Relaxed crystal structures

Mo2P2O7 (C2/m), relaxed in r2SCAN+U:
{"group": "C2/m", "cell": {"a": 7.646, "b": 8.98, "c": 4.66, "beta": 109.99}, "sites": [["Mo", "4h", 0, 0.3103, 0.5], ["P", "4i", 0.1847, 0, 0.9183], ["O", "2a", 0, 0, 0], ["O", "4i", 0.346, 0, 0.2278], ["O", "8j", 0.1887, 0.1412, 0.7459]]}
